Relaxed surfaces of GaTe2Y3 (C2/m)

Miller indices refer to the conventional cell with roughly a = 7.4 Å, b = 12.9 Å, c = 7.4 Å, beta = 109.5°. A slab's termination, or an adsorbate's site, needn't be the most stable one. Unless it was free, the lattice is the bulk crystal's, which may come from another functional.

A (131) slab (8 Ga, 16 Te and 24 Y atoms), relaxed in r2SCAN+rVV10:
48
Lattice="9.6684 0 0 -3.9674 11.5241 0 0 0 24.7644" pbc="T T F"
Te 5.195 8.191 7.523
Te -0.602 6.257 7.602
Te 7.202 2.413 7.701
Te 1.416 10.096 7.718
Ga 1.436 0.538 7.784
Ga 3.287 4.31 7.782
Y 4.174 1.518 7.912
Y 2.371 7.029 7.939
Y 4.417 11.132 7.938
Y 0.553 3.319 7.956
Y 6.067 5.259 8.087
Y -1.588 9.282 8.083
Y 1.424 0.366 10.663
Y 3.456 4.404 10.661
Y -0.786 6.368 10.784
Y 5.376 8.105 10.782
Te 4.289 1.469 10.912
Ga 6.206 5.328 10.9
Te 2.299 7.239 10.941
Ga -1.595 9.143 10.892
Te 4.126 11.056 10.905
Y 7.145 2.585 10.957
Te 0.445 3.426 10.974
Y 1.143 10.061 10.951
Te 1.343 0.531 13.824
Te 3.197 4.344 13.791
Y 6.166 5.185 13.807
Y -1.468 9.233 13.813
Ga 7.105 2.442 13.864
Te -0.647 6.301 13.853
Te 5.218 8.237 13.859
Ga 1.27 10.151 13.872
Y 4.428 1.402 13.981
Y 3.968 11.189 13.982
Y 0.186 3.366 14.103
Y 2.218 7.404 14.102
Y 7.243 2.511 16.677
Y 1.263 10.012 16.682
Y 1.272 0.741 16.826
Y 3.09 4.451 16.808
Y 4.926 8.162 16.826
Y -0.531 6.252 16.853
Ga 0.355 3.459 16.982
Ga 2.206 7.232 16.98
Te -1.741 9.198 17.046
Te 6.109 5.356 17.063
Te 4.244 1.513 17.162
Te 4.148 11.103 17.241

A (10-1) slab (8 Ga, 16 Te and 24 Y atoms), relaxed in r2SCAN+rVV10:
48
Lattice="8.6629 0 0 0 12.8639 0 0 0 24.7258" pbc="T T F"
Te 0.039 6.432 7.514
Te 4.307 6.432 7.611
Te 4.343 2.09 7.679
Te 4.343 10.774 7.679
Ga 0.028 2.136 7.771
Ga 0.028 10.728 7.771
Y 2.012 0 7.913
Y 6.698 0 7.88
Y 2.063 4.149 7.93
Y 2.063 8.715 7.93
Y 6.598 4.192 8.071
Y 6.598 8.672 8.071
Y 8.609 2.258 10.643
Y 8.609 10.606 10.643
Y 4.615 6.432 10.766
Y 8.467 6.432 10.78
Te 2.228 0 10.9
Te 6.536 0 10.879
Y 4.468 2.253 10.94
Ga 6.532 4.283 10.885
Te 2.214 4.387 10.925
Te 2.214 8.476 10.925
Ga 6.532 8.581 10.885
Y 4.468 10.611 10.94
Te 0.093 2.044 13.801
Ga 4.438 2.149 13.841
Y 6.502 4.179 13.786
Te 0.078 6.432 13.826
Te 4.434 6.432 13.846
Y 6.502 8.685 13.786
Ga 4.438 10.715 13.841
Te 0.093 10.819 13.801
Y 2.503 0 13.946
Y 6.354 0 13.96
Y 2.36 4.174 14.083
Y 2.36 8.69 14.083
Y 4.371 2.24 16.655
Y 4.371 10.624 16.655
Y 0.244 2.283 16.796
Y 0.295 6.432 16.813
Y 4.272 6.432 16.846
Y 0.244 10.581 16.796
Ga 2.279 4.296 16.955
Te 6.627 4.342 17.047
Te 6.627 8.522 17.047
Ga 2.279 8.568 16.955
Te 6.663 0 17.115
Te 2.268 0 17.212

A (021) slab (12 Ga, 24 Te and 36 Y atoms), relaxed in r2SCAN+rVV10:
72
Lattice="9.6684 0 0 1.8962 14.722 0 0 0 29.6114" pbc="T T F"
Te 6.315 14.369 7.452
Y 7.108 0.553 8.405
Te 0.417 1.32 8.417
Te 1.468 8.64 8.381
Y 8.23 7.858 8.495
Y 3.444 2.065 8.91
Y 4.36 9.569 9.017
Ga 7.087 10.286 9.166
Ga 6.173 3.074 9.334
Y 9.871 11.208 9.725
Y 8.937 3.851 9.773
Te 2.325 4.685 9.991
Te 3.224 12.074 9.985
Y 6.3 12.921 10.192
Y 5.313 5.466 10.553
Ga 8.06 6.384 10.848
Ga 9.034 13.751 10.786
Y 1.164 7.177 11.309
Y 2.101 14.593 11.269
Te 3.188 0.814 11.604
Te 4.116 8.19 11.628
Y 6.18 1.656 11.835
Y 7.109 9.008 11.804
Te 9.982 9.924 12.42
Te 9.04 2.565 12.465
Y 2.236 3.525 13.012
Y 3.174 10.921 12.993
Te 6.154 11.725 13.186
Te 5.21 4.321 13.343
Y 9.134 12.685 13.466
Y 8.205 5.285 13.583
Ga 1.274 6.074 14.021
Ga 2.217 13.457 14
Y 4.923 14.392 14.421
Y 3.973 7.039 14.458
Te 6.1 0.462 14.806
Te 7.048 7.823 14.806
Y 9.173 1.255 15.19
Y 10.123 8.608 15.153
Ga 2.211 2.19 15.612
Ga 3.154 9.572 15.591
Y 5.891 10.362 16.029
Y 4.962 2.962 16.146
Te 8.886 11.326 16.268
Te 7.942 3.922 16.426
Y 1.254 4.726 16.618
Y 2.192 12.122 16.6
Te 5.056 13.082 17.147
Te 4.114 5.723 17.191
Y 6.987 6.639 17.808
Y 7.916 13.991 17.777
Te 9.012 0.111 18.008
Te 9.98 7.457 17.983
Y 2.327 1.054 18.342
Y 3.264 8.47 18.302
Ga 5.062 1.896 18.825
Ga 6.036 9.263 18.763
Y 8.783 10.181 19.059
Y 7.796 2.726 19.42
Te 1.203 3.573 19.626
Te 2.103 10.962 19.621
Y 5.159 11.796 19.839
Y 4.225 4.439 19.886
Ga 7.923 12.572 20.278
Ga 7.01 5.361 20.445
Y 9.736 6.078 20.595
Y 10.652 13.582 20.702
Y 5.866 7.789 21.116
Y 5.092 0.372 21.207
Te 2.96 7.007 21.23
Te 4.011 14.327 21.194
Te 7.782 1.278 22.16

A (001) slab (8 Ga, 16 Te and 24 Y atoms), relaxed in r2SCAN+rVV10:
48
Lattice="7.4257 0 0 -0.0077 12.8572 0 0 0 29.5243" pbc="T T F"
Te 0.613 0.976 7.674
Te 0.763 5.495 7.708
Te 4.494 11.593 7.705
Y 5.635 0.967 9.507
Y 1.621 3.102 9.499
Y 2.099 11.953 9.492
Y 5.912 5.367 9.675
Y 1.708 7.513 9.719
Y 5.392 9.639 9.736
Te 3.148 5.296 11.131
Ga 3.173 1.13 11.181
Ga 6.761 3.163 11.208
Ga 6.761 7.559 11.217
Ga 2.991 9.651 11.192
Te 6.875 11.76 11.264
Y 0.749 1.199 12.809
Y 4.414 3.111 12.839
Y 0.477 5.325 12.804
Y 4.317 7.627 12.786
Y 4.184 11.826 12.831
Y 0.654 9.52 12.89
Te 5.513 5.447 14.746
Te 5.659 1.026 14.755
Te 1.897 3.235 14.761
Te 1.907 7.415 14.779
Te 5.524 9.627 14.764
Te 1.762 11.836 14.769
Y 6.766 3.342 16.634
Y 3.236 1.036 16.694
Y 3.104 5.235 16.738
Y 6.943 7.537 16.721
Y 3.006 9.751 16.685
Y 6.672 11.663 16.715
Te 0.546 1.103 18.261
Ga 4.43 3.211 18.333
Ga 0.659 5.304 18.308
Ga 0.66 9.699 18.317
Ga 4.248 11.732 18.344
Te 4.273 7.566 18.394
Y 2.028 3.223 19.788
Y 5.713 5.349 19.805
Y 1.509 7.495 19.85
Y 5.322 0.909 20.032
Y 5.8 9.76 20.025
Y 1.785 11.895 20.018
Te 2.927 1.269 21.819
Te 6.658 7.367 21.816
Te 6.808 11.886 21.85

A (11-1) slab (4 Ga, 8 Te and 12 Y atoms), relaxed in r2SCAN+rVV10 with the first 10 atoms held:
24
Lattice="7.4257 0 0 -2.4717 8.3028 0 0 0 26.055" pbc="T T F"
Y 4.267 1.461 11.245
Y 3.166 5.173 11.236
Te 4.26 7.998 12.12
Ga 5.588 3.874 12.166
Y 0.558 2.417 12.898
Y -0.746 6.369 13.157
Te 3.098 0.824 13.994
Te 1.862 4.976 13.994
Y 4.47 3.582 14.831
Y 3.166 7.534 15.09
Y 3.349 3.249 8.086
Te 5.707 1.595 8.284
Te 4.519 5.902 8.348
Y 0.703 0.24 9.546
Y -0.61 4.21 9.666
Ga 1.823 2.74 10.267
Te 0.689 6.931 10.339
Ga 5.593 6.076 15.837
Te -0.569 1.958 15.853
Y 1.863 0.288 16.66
Y 0.586 4.674 16.673
Ga 1.689 7.117 17.608
Te 3.023 2.939 17.701
Y 4.077 5.645 18.122

A (021) slab (6 Ga, 12 Te and 18 Y atoms), relaxed in r2SCAN+rVV10 with the first 14 atoms held:
36
Lattice="7.4218 0 0 -1.2351 9.5892 0 0 0 29.0273" pbc="T T F"
Y 5.016 5.908 11.836
Te 3.711 8.628 12.42
Y 3.641 1.76 13.005
Te 2.473 4.614 13.283
Y 1.102 7.447 13.489
Ga 1.235 0.489 14.023
Y -0.07 3.045 14.426
Te 6.184 5.991 14.806
Y 5.016 8.937 15.186
Ga 4.946 1.904 15.588
Y 3.844 4.534 16.123
Te 2.473 7.368 16.329
Y 2.54 0.633 16.607
Te 1.235 3.353 17.191
Te -0.16 4.432 7.494
Te 6.096 0.247 8.406
Y 6.018 6.987 8.391
Y 4.974 3.133 8.902
Ga 3.65 5.755 9.323
Y 2.47 8.397 9.728
Te 2.507 1.693 9.987
Y 1.237 4.555 10.269
Ga 0.052 7.204 10.817
Y 0.136 0.236 11.254
Te 6.202 3.041 11.619
Y -0.058 6.062 17.83
Te 6.161 8.927 18.01
Y 6.062 2.167 18.284
Ga 4.893 4.806 18.848
Y 3.626 7.376 19.114
Te 3.755 0.711 19.618
Y 2.495 3.614 19.883
Ga 1.308 6.278 20.474
Y 0.178 8.867 20.59
Y 6.443 4.83 21.141
Te 0.128 2.031 21.247

A (24-3) slab (12 Ga, 24 Te and 36 Y atoms), relaxed in r2SCAN+rVV10 with the first 37 atoms held:
72
Lattice="9.6684 0 0 3.0069 18.478 0 0 0 29.5141" pbc="T T F"
Y 11.526 16.687 11.934
Te 4.46 1.673 12.099
Y 10.166 5.288 12.141
Te 6.5 8.805 12.362
Y 2.835 12.323 12.583
Te 8.54 15.938 12.625
Y 1.475 0.924 12.791
Ga 7.464 4.668 12.986
Te 9.432 11.849 13.312
Y 5.56 15.402 13.273
Y 3.635 8.296 13.351
Ga 8.394 0.553 13.639
Y 4.714 4.296 13.834
Te 10.324 7.76 13.999
Y 6.361 11.375 14.042
Te 2.695 14.893 14.263
Te 1.728 3.547 14.526
Y 8.698 18.41 14.483
Y 7.338 7.011 14.691
Ga 3.659 10.755 14.886
Y 8.417 3.011 15.174
Te 5.627 17.936 15.213
Y 9.499 14.384 15.252
Ga 4.589 6.64 15.539
Y 10.578 10.383 15.734
Te 6.519 13.847 15.9
Y 12.224 17.462 15.942
Te 5.552 2.502 16.163
Y 1.887 6.019 16.384
Te 7.592 9.634 16.426
Y 3.533 13.099 16.591
Ga 9.522 16.842 16.786
Te 8.484 5.545 17.113
Y 4.612 9.098 17.074
Y 2.687 1.993 17.152
Ga 10.452 12.727 17.44
Y 6.773 16.47 17.635
Y 8.103 8.545 8.017
Te 5.229 7.813 8.245
Ga 8.175 11.105 9.243
Y 2.374 7.412 9.305
Ga 9.311 6.757 9.785
Y 4.44 14.57 9.8
Y 5.567 10.484 10.078
Te 11.236 14.082 10.12
Y 6.566 6.287 10.751
Te 2.634 9.926 10.751
Y 8.369 13.399 10.985
Ga 4.536 17.079 11.106
Y 9.324 9.316 11.335
Te 3.525 5.715 11.395
Y 7.319 2.212 11.686
Ga 5.578 12.892 11.699
Te 9.36 1.444 17.718
Y 5.461 4.969 17.792
Y 7.728 12.199 18.07
Te 1.739 8.479 18.21
Te 3.786 15.769 18.371
Y 6.449 0.737 18.545
Ga 2.692 4.428 18.609
Y 10.467 15.259 18.897
Te 4.87 11.49 19.094
Y 1.98 11.115 19.275
Ga 3.662 0.285 19.362
Y 9.64 3.873 19.44
Y 3.917 18.402 20.036
Te 7.661 14.47 20.105
Te 6.604 3.459 20.264
Y 3.629 2.793 20.668
Te 10.739 17.587 21.016
Y 7.862 17.149 21.17
Te 0.913 2.337 21.897

A (13-2) slab (8 Ga, 16 Te and 24 Y atoms), relaxed in r2SCAN+rVV10 with the first 21 atoms held:
48
Lattice="9.6684 0 0 -2.8567 12.5358 0 0 0 28.4056" pbc="T T F"
Ga 7.464 2.79 12.341
Te 6.5 6.975 12.352
Ga 5.537 11.16 12.363
Y 4.714 2.294 13.123
Y 2.835 10.418 13.103
Y 3.635 6.322 13.252
Te 1.728 1.45 13.694
Te 0.656 5.694 13.812
Te -0.236 9.839 13.753
Y 8.417 0.821 14.253
Y 7.338 4.849 14.382
Y 6.361 9.261 14.402
Ga 3.659 8.519 15.142
Te 5.552 0.168 15.153
Ga 4.589 4.353 15.164
Y 1.887 3.611 15.905
Y 0.909 8.023 15.924
Y -0.169 12.051 16.054
Te 7.592 7.178 16.495
Te 8.484 3.032 16.554
Te 6.519 11.422 16.613
Y -1.557 7.331 8.012
Te 5.226 6.627 8.146
Y 2.372 6.049 9.128
Ga -0.355 5.312 9.521
Ga -1.478 9.683 9.594
Y 6.562 4.728 10.384
Y 5.581 8.998 10.364
Y 7.32 0.562 10.683
Te 3.521 4.057 10.935
Te 2.644 8.319 10.934
Te 1.598 12.454 10.962
Y -0.348 7.633 11.4
Y 0.506 3.566 11.703
Y -1.316 11.674 11.664
Y 4.584 6.616 16.997
Y 5.465 2.369 17.134
Y 3.6 10.611 17.244
Ga 2.696 1.713 17.861
Ga 0.815 10.045 17.971
Te 1.748 5.775 18.076
Y -0.018 1.052 18.631
Y -1.925 9.525 18.596
Te 6.609 0.506 19.356
Te 4.885 8.612 19.423
Y 1.998 8.199 19.557
Y 0.782 12.322 19.649
Te -1.924 11.654 20.79

A (15-3) slab (12 Ga, 24 Te and 36 Y atoms), relaxed in r2SCAN+rVV10 with the first 34 atoms held:
72
Lattice="9.6684 0 0 -1.9086 19.5448 0 0 0 28.8758" pbc="T T F"
Te 6.5 5.096 12.242
Y 8.286 9.84 12.15
Te 0.712 14.869 12.242
Y 4.714 0.353 12.335
Y 7.309 14.203 12.802
Te -0.18 18.98 12.778
Ga 5.537 9.236 12.853
Y 3.635 4.321 13.04
Y 6.508 18.278 13.242
Ga 4.607 13.363 13.429
Te 0.656 3.619 13.503
Y 2.835 8.396 13.48
Y 7.338 2.701 13.947
Te -0.236 7.73 14.039
Te 3.644 17.503 14.039
Y 1.857 12.76 14.132
Ga 4.589 2.098 14.65
Y 6.361 7.065 14.599
Te -1.128 11.842 14.575
Y 0.779 16.727 14.837
Y 5.56 11.14 15.038
Ga 3.659 6.225 15.225
Y 1.887 1.258 15.276
Te 7.467 16.025 15.3
Y 4.482 15.108 15.743
Te 8.484 0.592 15.836
Te 2.695 10.364 15.836
Y 0.909 5.621 15.928
Te 7.592 4.704 16.372
Ga 1.732 14.504 16.446
Y 3.504 19.471 16.395
Y -0.169 9.589 16.633
Y 4.612 4.002 16.835
Ga 0.802 18.631 17.022
Y 8.121 6.058 7.949
Te 5.222 5.369 8.009
Y 2.375 4.644 8.912
Ga -0.344 3.866 9.181
Y 5.38 18.497 9.715
Ga 8.2 8.141 9.846
Te 2.486 17.731 9.807
Y 6.557 3.183 9.947
Te 3.528 2.399 10.41
Y 5.59 7.388 10.555
Y -0.421 17.003 10.621
Te 2.652 6.623 11.033
Ga 6.533 16.296 10.973
Y 0.502 1.832 11.083
Y -0.353 5.901 11.377
Y 4.439 11.385 11.472
Ga 7.461 1 11.567
Te 1.576 10.718 11.65
Y 3.759 15.585 11.757
Te 6.509 8.895 17.014
Y -1.028 13.784 17.226
Y 3.602 7.986 17.603
Y 7.7 17.866 17.619
Te 1.743 3.077 17.739
Te 5.62 12.981 17.679
Y 2.595 12.259 18.12
Ga 0.814 7.323 18.239
Te 4.683 17.247 18.211
Y 1.732 16.448 18.499
Ga -0.177 11.52 18.735
Y 7.73 6.741 18.757
Y 6.778 10.706 19.389
Y 1.996 5.271 19.548
Te 4.887 5.695 19.475
Te -0.993 15.827 19.575
Te 3.744 10.076 20.028
Y 0.769 9.346 20.217
Te 7.737 8.499 21.248
